Relaxed structures from a DFT study of one Pd atom on free-standing graphene with a single C vacancy, at 4% biaxial tension

They can include metastable forms and reference structures, such as a clean host or a free molecule. Learned potentials proposed many of the starting structures, and made any amorphous part.

A slab (C71Pd), relaxed in r2SCAN+rVV10:
72
Lattice="15.3176 0 0 -7.6588 13.2655 0 0 0 14" pbc="T T F"
C -1.275 8.108 6.45
C 1.272 8.108 6.45
C -0.002 8.844 6.45
C -0.002 10.314 6.45
C 5.132 0 6.46
C 7.657 0.001 6.453
C 10.181 0 6.46
C 2.577 1.489 6.516
C 5.118 1.476 6.467
C 7.657 1.474 6.457
C 10.196 1.476 6.467
C 12.737 1.489 6.515
C 3.836 2.216 6.482
C 6.384 2.214 6.461
C 8.93 2.214 6.461
C 11.478 2.216 6.481
C -1.303 2.271 6.527
C 1.298 2.271 6.528
C -1.294 3.735 6.472
C 1.29 3.736 6.472
C 3.836 3.696 6.467
C 6.384 3.687 6.461
C 8.93 3.687 6.461
C 11.478 3.696 6.467
C 2.565 4.447 6.46
C 5.108 4.424 6.461
C 7.657 4.422 6.461
C 10.205 4.424 6.461
C 12.748 4.447 6.46
C -0.002 4.453 6.466
C -2.558 5.909 6.453
C -0.002 5.915 6.454
C 2.555 5.909 6.453
C 5.104 5.896 6.457
C 7.657 5.892 6.461
C 10.21 5.896 6.457
C -1.279 6.642 6.451
C 1.275 6.643 6.451
C 3.828 6.633 6.453
C 6.381 6.628 6.461
C 8.933 6.629 6.461
C 11.486 6.633 6.453
C -3.822 8.097 6.453
C 3.818 8.097 6.453
C 6.375 8.094 6.467
C 8.939 8.094 6.467
C -2.547 8.839 6.451
C 2.543 8.839 6.451
C 5.09 8.819 6.46
C 7.657 8.834 6.482
C 10.224 8.819 6.46
C -5.072 10.279 6.472
C -2.538 10.308 6.453
C 2.534 10.308 6.454
C 5.068 10.279 6.472
C 7.657 10.288 6.517
C -6.345 11.004 6.529
C -3.805 11.039 6.466
C 3.801 11.039 6.466
C 6.34 11.004 6.528
C -1.27 11.051 6.451
C 1.266 11.051 6.451
C -3.78 12.517 6.472
C -1.265 12.525 6.453
C 1.262 12.525 6.453
C 3.776 12.517 6.472
C -5.044 13.256 6.529
C 5.04 13.256 6.527
C -0.002 1.696 6.627
C -6.192 12.418 6.63
C 6.188 12.417 6.628
Pd 15.315 0.001 7.55
